Relaxed crystal structures

BaGa (Cmcm), relaxed in r2SCAN+rVV10:
{"group": "Cmcm", "cell": {"a": 5.237, "b": 11.512, "c": 4.531}, "sites": [["Ba", "4c", 0, 0.1461, 0.25], ["Ga", "4c", 0, 0.448, 0.25]]}

Ba4AuGaSn2 (Amm2), relaxed in r2SCAN+rVV10:
{"group": "Amm2", "cell": {"a": 9.457, "b": 4.96, "c": 12.503}, "sites": [["Ba", "2a", 0, 0, 0.1467], ["Ba", "2b", 0.5, 0, 0.14], ["Ba", "4c", 0.2546, 0, 0.8605], ["Ga", "2a", 0, 0, 0.4369], ["Au", "2b", 0.5, 0, 0.4347], ["Sn", "4c", 0.2427, 0, 0.5639]]}

CsAuGa2Al4 (P4/mmm), relaxed in r2SCAN+rVV10:
{"group": "P4/mmm", "cell": {"a": 4.448, "c": 8.592}, "sites": [["Cs", "1a", 0, 0, 0], ["Au", "1b", 0, 0, 0.5], ["Al", "4i", 0, 0.5, 0.3334], ["Ga", "2h", 0.5, 0.5, 0.162]]}

CsAu3Ga2Sb2 (P-4m2), relaxed in r2SCAN+rVV10:
{"group": "P-4m2", "cell": {"a": 4.713, "c": 9.547}, "sites": [["Cs", "1a", 0, 0, 0], ["Au", "1d", 0, 0, 0.5], ["Au", "2g", 0, 0.5, 0.343], ["Ga", "2g", 0, 0.5, 0.6261], ["Sb", "2f", 0.5, 0.5, 0.2091]]}

Ba4CuGaSi2 (Amm2), relaxed in r2SCAN+rVV10:
{"group": "Amm2", "cell": {"a": 8.768, "b": 5.062, "c": 11.449}, "sites": [["Ba", "2a", 0, 0, 0.144], ["Ba", "2b", 0.5, 0, 0.1751], ["Ba", "4c", 0.2479, 0, 0.8699], ["Ga", "2a", 0, 0, 0.4454], ["Cu", "2b", 0.5, 0, 0.4893], ["Si", "4c", 0.2543, 0, 0.5646]]}

Ba3Ga3SiH (Imm2), relaxed in r2SCAN+rVV10:
{"group": "Imm2", "cell": {"a": 4.322, "b": 4.932, "c": 20.595}, "sites": [["Ba", "2a", 0, 0, 0], ["Ba", "2b", 0, 0.5, 0.688], ["Ba", "2b", 0, 0.5, 0.3088], ["Ga", "2a", 0, 0, 0.5648], ["Ga", "2a", 0, 0, 0.4389], ["Ga", "2b", 0, 0.5, 0.879], ["Si", "2b", 0, 0.5, 0.1258], ["H", "2a", 0, 0, 0.2568]]}

Ba2La2CuGa3 (Pmm2), relaxed in r2SCAN+rVV10:
{"group": "Pmm2", "cell": {"a": 4.464, "b": 4.872, "c": 10.817}, "sites": [["La", "1a", 0, 0, 0.1235], ["La", "1d", 0.5, 0.5, 0.3389], ["Ba", "1c", 0.5, 0, 0.8249], ["Ba", "1b", 0, 0.5, 0.6204], ["Ga", "1d", 0.5, 0.5, 0.0561], ["Ga", "1b", 0, 0.5, 0.9354], ["Ga", "1a", 0, 0, 0.4101], ["Cu", "1c", 0.5, 0, 0.5014]]}

Sr4CuGaSi2 (Amm2), relaxed in r2SCAN+rVV10:
{"group": "Amm2", "cell": {"a": 8.6, "b": 4.69, "c": 11.396}, "sites": [["Sr", "2a", 0, 0, 0.142], ["Sr", "2b", 0.5, 0, 0.1463], ["Sr", "4c", 0.2503, 0, 0.8625], ["Ga", "2a", 0, 0, 0.4406], ["Cu", "2b", 0.5, 0, 0.4702], ["Si", "4c", 0.2506, 0, 0.5618]]}

Ba4CuGaSi2 (Cm), relaxed in r2SCAN:
{"group": "Cm", "cell": {"a": 11.659, "b": 5.092, "c": 8.759, "beta": 91.75}, "sites": [["Ba", "2a", 0.143, 0, 0], ["Ba", "2a", 0.1625, 0, 0.489], ["Ba", "2a", 0.8743, 0, 0.2463], ["Ba", "2a", 0.8581, 0, 0.7609], ["Si", "2a", 0.4465, 0, 0.0022], ["Si", "2a", 0.5671, 0, 0.2401], ["Cu", "2a", 0.477, 0, 0.4828], ["Ga", "2a", 0.5494, 0, 0.741]]}

Ba2Ac2CuGa3 (Pmm2), relaxed in r2SCAN:
{"group": "Pmm2", "cell": {"a": 4.546, "b": 5.005, "c": 11.186}, "sites": [["Ac", "1a", 0, 0, 0.13], ["Ac", "1d", 0.5, 0.5, 0.3452], ["Ba", "1c", 0.5, 0, 0.8349], ["Ba", "1b", 0, 0.5, 0.6259], ["Ga", "1d", 0.5, 0.5, 0.0571], ["Ga", "1b", 0, 0.5, 0.9355], ["Ga", "1a", 0, 0, 0.4252], ["Cu", "1c", 0.5, 0, 0.5108]]}

Sr2Y2CuGa3 (Pmm2), relaxed in r2SCAN:
{"group": "Pmm2", "cell": {"a": 4.269, "b": 4.351, "c": 11.608}, "sites": [["Y", "1a", 0, 0, 0.118], ["Y", "1d", 0.5, 0.5, 0.319], ["Sr", "1c", 0.5, 0, 0.8355], ["Sr", "1b", 0, 0.5, 0.5933], ["Ga", "1d", 0.5, 0.5, 0.0583], ["Ga", "1b", 0, 0.5, 0.9269], ["Ga", "1a", 0, 0, 0.378], ["Cu", "1c", 0.5, 0, 0.489]]}

Au2InGa2Sn (P-4m2), relaxed in r2SCAN+rVV10:
{"group": "P-4m2", "cell": {"a": 4.487, "c": 6.345}, "sites": [["Au", "2g", 0, 0.5, 0.2201], ["Ga", "1a", 0, 0, 0], ["Ga", "1b", 0.5, 0.5, 0], ["In", "1d", 0, 0, 0.5], ["Sn", "1c", 0.5, 0.5, 0.5]]}

Au2InGa2Sn (R3m), relaxed in r2SCAN+rVV10:
{"group": "R3m", "cell": {"a": 4.482, "c": 22.028}, "sites": [["Au", "3a", 0, 0, 0], ["Au", "3a", 0, 0, 0.4876], ["Ga", "3a", 0, 0, 0.1166], ["Ga", "3a", 0, 0, 0.3693], ["In", "3a", 0, 0, 0.6218], ["Sn", "3a", 0, 0, 0.868]]}

Au2In4GaAl (Amm2), relaxed in r2SCAN:
{"group": "Amm2", "cell": {"a": 4.565, "b": 4.44, "c": 17.696}, "sites": [["Al", "2a", 0, 0, 0], ["Ga", "2b", 0.5, 0, 0.5028], ["Au", "2a", 0, 0, 0.5767], ["Au", "2b", 0.5, 0, 0.9258], ["In", "2a", 0, 0, 0.1879], ["In", "2a", 0, 0, 0.8255], ["In", "2b", 0.5, 0, 0.6778], ["In", "2b", 0.5, 0, 0.3147]]}

Au2InGa2Pb (R3m), relaxed in r2SCAN+rVV10:
{"group": "R3m", "cell": {"a": 4.489, "c": 23.006}, "sites": [["Au", "3a", 0, 0, 0], ["Au", "3a", 0, 0, 0.4774], ["Ga", "3a", 0, 0, 0.1121], ["Ga", "3a", 0, 0, 0.3651], ["In", "3a", 0, 0, 0.6199], ["Pb", "3a", 0, 0, 0.8667]]}

Au2InGa2Sn (R3m), relaxed in r2SCAN+rVV10:
{"group": "R3m", "cell": {"a": 4.453, "c": 22.554}, "sites": [["Au", "3a", 0, 0, 0], ["Au", "3a", 0, 0, 0.5009], ["In", "3a", 0, 0, 0.1206], ["Ga", "3a", 0, 0, 0.3736], ["Ga", "3a", 0, 0, 0.631], ["Sn", "3a", 0, 0, 0.8788]]}

Au2InGa2Sn (Fmm2), relaxed in r2SCAN+rVV10:
{"group": "Fmm2", "cell": {"a": 5.643, "b": 9.336, "c": 9.138}, "sites": [["Au", "8b", 0.25, 0.25, 0.25], ["Ga", "8c", 0, 0.3553, 0.0017], ["In", "4a", 0, 0, 0.1594], ["Sn", "4a", 0, 0, 0.8491]]}
